Relaxed surfaces of Cu2CdSiS4 (I-42m)

Miller indices refer to the conventional cell with roughly a = 5.5 Å, c = 10.2 Å. A slab's termination, or an adsorbate's site, needn't be the most stable one. Unless it was free, the lattice is the bulk crystal's, which may come from another functional.

A (105) slab (6 Cd, 12 Cu, 24 S and 6 Si atoms), relaxed in r2SCAN with the first 20 atoms held:
48
Lattice="5.4562 0 0 -2.7281 14.5721 0 0 0 27.1996" pbc="T T F"
S 4.264 1.154 11.252
Si 2.728 11.268 11.509
S 1.536 6.81 11.766
Cu 2.728 2.705 11.989
S -1.536 12.851 12.332
Cd 0 8.714 12.468
S 3.921 4.577 12.605
Cu 0 0.151 12.948
S 1.536 10.619 13.171
Si 2.728 6.16 13.428
S 1.536 1.702 13.685
Cu 0 12.17 13.908
S 3.921 7.744 14.251
Cd 0 3.607 14.388
S 1.193 14.042 14.524
Cu 2.728 9.616 14.868
S 1.536 5.511 15.09
Si 2.728 1.053 15.348
S -1.193 11.167 15.605
Cu 0 7.062 15.827
S 4.438 2.511 7.864
Cu 2.758 1.245 8.149
S 1.089 0.084 8.759
S -0.953 6.349 8.975
Cd 3.112 4.376 9.098
Si 0.041 1.777 9.574
S 1.686 11.968 9.761
Cu 0.032 10.661 10.015
S 1.169 3.413 10.422
Cu 3.191 7.297 10.393
Cd 0.024 13.794 10.513
S -1.665 9.568 10.672
Cu -0.19 5.372 10.872
S 3.867 2.695 16.164
Cd 2.76 13.139 16.333
S 1.225 8.927 16.461
Cu 2.511 4.451 16.914
S 1.594 0.424 17.033
Cu 0.298 2.246 17.217
Si 0.038 10.541 17.261
S 4.236 5.995 17.47
S 1.086 12.233 18.074
Cd 2.849 8.051 18.321
S 1.252 3.668 18.633
Si 0.492 5.582 18.616
Cu 2.773 11.104 18.705
S -0.99 9.857 19.032
S 1.215 6.962 19.917
